Relaxed structures: Zn0.1875Cd0.8125Se/Cd0.5Mg0.5S0.25Se0.4375Te0.3125 on InP(001)

Each layer is strained to the substrate's lattice, and an alloy is one quasirandom cell.

Bulk Cd0.5Mg0.5S0.25Se0.4375Te0.3125, strained in its (001) plane (8 Cd, 8 Mg, 4 S, 7 Se and 5 Te atoms), relaxed in r2SCAN+rVV10:
32
Lattice="8.3226 0 0 0 8.3226 0 0 0 12.7577" pbc="T T T"
Cd 8.241 4.152 0.723
Cd 4.276 4.017 0.768
Mg 4.164 0.173 0.914
Cd 8.29 8.314 0.886
Se 2.11 0.041 2.411
Se 6.19 0.049 2.471
Se 6.278 4.063 2.522
Te 2.077 4.154 2.466
Mg 6.303 6.243 3.875
Mg 1.968 6.411 3.991
Mg 6.254 2.015 4.128
Cd 2.082 1.988 4.206
Se 8.273 6.363 5.53
S 8.254 1.931 5.575
S 4.242 1.979 5.608
Te 4.166 6.329 5.585
Cd 8.277 4.097 6.911
Mg 4.166 3.986 6.952
Mg 0.056 0.06 7.177
Mg 4.11 0.168 7.291
S 2.056 0.071 8.648
Se 6.275 0.024 8.673
Te 2.085 4.085 8.7
Te 6.195 4.173 8.757
Cd 2.042 6.391 10.244
Mg 6.359 6.415 10.304
Cd 2.147 1.924 10.449
Cd 6.186 1.98 10.451
Se 8.305 6.296 11.927
Se 0 2.009 11.972
S 4.171 1.964 12.021
Te 4.214 6.334 11.986

A superlattice of the two layers (32 Cd, 12 Mg, 6 S, 35 Se, 7 Te and 4 Zn atoms), relaxed in r2SCAN:
96
Lattice="8.3226 0 0 0 8.3226 0 0 0 37.7767" pbc="T T T"
Cd 8.307 4.147 0.606
Zn 8.287 0.087 0.67
Cd 4.197 0.124 0.838
Cd 4.17 4.018 0.801
Se 1.92 0.042 2.18
Se 6.41 0.036 2.255
Se 2.011 4.129 2.287
Se 6.305 4.138 2.321
Cd 1.989 6.277 3.81
Cd 1.96 2.051 3.894
Cd 6.354 2.068 3.929
Cd 6.325 6.264 3.861
Se 4.145 6.249 5.325
Se 4.148 2.074 5.354
Se 0.012 6.244 5.59
Se 0.008 2.079 5.663
Cd 4.159 4.169 6.945
Cd 4.158 8.314 6.944
Zn 0.004 4.185 6.975
Zn 0.001 8.298 6.972
Se 1.969 4.16 8.433
Se 6.355 4.161 8.431
Se 1.973 8.31 8.413
Se 6.348 8.31 8.41
Cd 2.001 2.061 10.032
Cd 6.326 2.06 10.037
Cd 2.005 6.246 10.04
Cd 6.32 6.249 10.045
Se 4.16 2.079 11.536
Se 4.159 6.226 11.541
Se 0.006 1.963 11.759
Se 0.006 6.325 11.757
Cd 4.14 8.314 13.141
Cd 0.005 4.146 13.247
Cd 4.154 4.152 13.153
Zn 0.022 8.3 13.214
Se 6.33 8.3 14.623
Se 1.993 8.296 14.688
Se 2.114 4.157 14.816
Se 6.206 4.157 14.794
Cd 6.223 2.006 16.296
Cd 6.238 6.292 16.327
Cd 2.096 2.03 16.354
Cd 2.083 6.261 16.395
Se 8.295 2.04 17.905
Se 4.186 1.975 17.969
Se 8.292 6.244 17.968
Se 4.191 6.303 17.993
Cd 4.28 4.127 19.494
Cd 8.205 4.108 19.507
Cd 8.3 0.016 19.58
Mg 4.185 8.31 19.573
Se 2.131 8.32 21.092
Se 6.19 0.029 21.158
Te 2.076 4.152 21.191
Se 6.246 4.074 21.282
Mg 6.335 6.261 22.601
Mg 1.965 6.4 22.716
Mg 6.235 1.988 22.822
Cd 2.103 1.952 22.883
S 8.254 1.931 24.244
S 4.244 1.963 24.31
Te 4.177 6.324 24.281
Se 8.283 6.384 24.256
Mg 4.175 3.978 25.635
Cd 8.273 4.091 25.596
Mg 0.049 0.095 25.877
Mg 4.118 0.155 25.985
S 2.059 0.086 27.324
Se 6.272 0.033 27.364
Te 2.091 4.093 27.374
Te 6.193 4.178 27.444
Cd 2.047 6.403 28.914
Mg 6.358 6.422 28.983
Cd 2.15 1.936 29.127
Cd 6.166 1.987 29.143
Se 8.32 2.013 30.638
Se 8.306 6.321 30.59
S 4.159 1.982 30.72
Te 4.214 6.364 30.667
Cd 8.234 4.169 32.121
Cd 4.252 4.049 32.213
Cd 8.304 0.006 32.322
Mg 4.174 0.192 32.37
Se 2.115 0.049 33.861
Se 6.205 0.076 33.913
Se 6.286 4.083 33.927
Te 2.041 4.173 33.896
Mg 6.343 6.252 35.274
Mg 1.951 6.416 35.434
Mg 6.265 2.059 35.549
Cd 2.061 2.009 35.645
Te 4.188 6.246 36.941
S 8.239 1.964 37.039
S 4.247 2.061 36.96
Se 8.264 6.405 36.976
